Relaxed structures: P63/mmc C(0001) on C2/c SnNb2O6(001)

8 cells of C(0001) on 1 of SnNb2O6(001), with [11-20] along [010]; the film is strained by +0.4% and −0.7% in the plane and +0.3% along its normal. The learned potential PET-MAD placed the film on the substrate, for up to three pairs of terminations. DFT then relaxed up to 6 Å on each side of the interface, with the rest of the substrate held and the rest of the film rigid, and the same atoms of each slab alone.

The interface (C64Nb14O42Sn7), relaxed in r2SCAN+rVV10:
127
Lattice="4.8764 0 0 -2.4382 8.5403 0 0 0 46.08" pbc="T T F"
O 0.648 2.145 6.904
O -0.131 6.456 6.978
O 2.381 4.908 7.342
Sn 4.084 0.701 7.834
Nb 1.283 3.506 7.934
Nb -1.151 6.063 8.296
O -1.987 7.752 8.732
O -0.266 4.173 8.757
O 2.352 2.575 9.089
O -0.299 1.609 9.828
O 0.162 6.475 9.839
O 2.635 5.002 10.257
Nb 3.7 3.211 10.491
Sn 1.138 0.257 10.756
Nb 1.243 5.94 11.229
O 0.291 4.008 11.437
O 2.051 7.573 11.662
O 2.655 2.645 11.871
O -0.203 6.342 12.614
O 0.387 1.471 12.748
O 2.131 5.026 13.063
Nb 1.17 3.12 13.21
Sn 3.736 0.219 13.623
Nb -1.268 5.859 14.035
O -0.307 3.953 14.181
O -2.051 7.508 14.497
O 2.236 2.637 14.631
O 0.203 6.293 15.389
O -0.387 1.422 15.523
O 2.745 4.977 15.838
Nb 3.706 3.071 15.985
Sn 1.141 0.171 16.397
Nb 1.268 5.81 16.81
O 0.307 3.904 16.956
O 2.051 7.459 17.272
O 2.641 2.588 17.405
O -0.203 6.244 18.164
O 0.387 1.374 18.298
O 2.131 4.928 18.613
Nb 1.17 3.023 18.76
Sn 3.736 0.122 19.172
Nb -1.268 5.761 19.584
O -0.307 3.856 19.731
O -2.051 7.41 20.046
O 2.235 2.54 20.18
O 0.221 6.24 20.919
O -0.374 1.322 21.141
O 2.732 4.88 21.359
Nb 3.676 2.952 21.567
Sn 1.133 0.084 22.046
Nb 1.255 5.676 22.312
O 0.196 3.894 22.54
O 2.598 2.439 22.963
O 2.122 7.283 22.969
O -0.111 6.304 23.702
O 2.16 4.737 24.05
O 0.445 1.15 24.087
Nb 1.28 2.841 24.508
Nb -1.166 5.397 24.883
Sn 1.633 8.213 24.971
O -0.047 4.001 25.468
O 2.344 2.472 25.798
O -1.813 6.801 25.852
C 0.379 0.999 28.716
C 2.818 1 28.72
C 1.597 1.709 28.716
C 4.034 1.71 28.716
C -0.838 3.133 28.72
C 1.597 3.134 28.72
C 0.378 3.843 28.72
C 2.817 3.842 28.721
C 0.378 5.267 28.721
C 2.816 5.266 28.723
C -0.843 5.978 28.729
C 1.595 5.978 28.722
C -0.841 7.404 28.728
C 1.596 7.403 28.721
C -2.062 8.114 28.722
C 0.375 8.116 28.721
C 1.544 0.364 32.081
C 3.983 0.363 32.082
C 1.544 1.788 32.083
C 3.983 1.787 32.084
C 0.324 2.499 32.082
C 2.763 2.497 32.082
C 0.327 3.924 32.082
C 2.767 3.921 32.083
C -0.893 4.636 32.082
C 1.547 4.631 32.081
C -0.892 6.06 32.084
C 1.545 6.055 32.083
C 0.327 6.77 32.082
C 2.762 6.768 32.083
C -2.111 8.192 32.083
C 0.327 8.194 32.082
C 0.476 0.973 35.422
C 2.915 0.973 35.422
C 1.696 1.687 35.422
C 4.134 1.687 35.422
C -0.743 3.108 35.422
C 1.696 3.108 35.422
C 0.476 3.822 35.422
C 2.915 3.822 35.422
C 0.476 5.243 35.422
C 2.915 5.243 35.422
C -0.743 5.957 35.422
C 1.696 5.957 35.422
C -0.743 7.378 35.422
C 1.696 7.378 35.422
C -1.962 8.092 35.422
C 0.476 8.092 35.422
C 1.682 0.283 38.928
C 4.121 0.283 38.928
C 1.682 1.705 38.928
C 4.121 1.705 38.928
C 0.463 2.418 38.928
C 2.902 2.418 38.928
C 0.463 3.84 38.928
C 2.901 3.84 38.928
C -0.756 4.553 38.928
C 1.682 4.553 38.928
C -0.756 5.975 38.928
C 1.682 5.975 38.928
C 0.463 6.688 38.928
C 2.901 6.688 38.928
C -1.975 8.11 38.928
C 0.463 8.11 38.928

The strained slab of P63/mmc C(0001) alone (C64), relaxed in r2SCAN+rVV10:
64
Lattice="4.8764 0 0 -2.4382 8.5403 0 0 0 24" pbc="T T F"
C 0.395 1.022 6.965
C 2.833 1.021 6.967
C 1.612 1.732 6.969
C 4.05 1.732 6.964
C -0.826 3.156 6.965
C 1.613 3.156 6.967
C 0.392 3.867 6.968
C 2.83 3.868 6.965
C 0.395 5.293 6.966
C 2.832 5.293 6.966
C -0.827 6.003 6.967
C 1.612 6.004 6.966
C -0.826 7.428 6.964
C 1.613 7.428 6.968
C -2.047 8.138 6.966
C 0.392 8.136 6.966
C 2.793 2.536 10.349
C 0.356 6.806 10.348
C 1.574 0.4 10.353
C 4.011 0.4 10.351
C 1.576 1.825 10.352
C 4.014 1.825 10.354
C 0.357 2.534 10.352
C 0.355 3.959 10.351
C 2.795 3.961 10.352
C -0.865 4.67 10.353
C 1.575 4.671 10.351
C -0.863 6.094 10.353
C 1.577 6.094 10.353
C 2.793 6.804 10.352
C -2.083 8.229 10.354
C 0.356 8.231 10.351
C 0.433 1.045 13.736
C 2.871 1.045 13.736
C 1.652 1.759 13.736
C 4.091 1.759 13.736
C -0.786 3.18 13.736
C 1.652 3.18 13.736
C 0.433 3.894 13.736
C 2.872 3.894 13.736
C 0.433 5.315 13.736
C 2.871 5.315 13.736
C -0.786 6.029 13.736
C 1.652 6.029 13.736
C -0.786 7.45 13.736
C 1.652 7.45 13.736
C -2.005 8.164 13.736
C 0.433 8.164 13.736
C 1.639 0.355 17.242
C 4.077 0.355 17.242
C 1.639 1.777 17.242
C 4.077 1.777 17.242
C 0.42 2.49 17.242
C 2.858 2.49 17.242
C 0.42 3.912 17.242
C 2.858 3.912 17.242
C -0.799 4.625 17.242
C 1.639 4.625 17.242
C -0.799 6.047 17.242
C 1.639 6.047 17.242
C 0.42 6.76 17.242
C 2.858 6.76 17.242
C -2.018 8.182 17.242
C 0.42 8.182 17.242
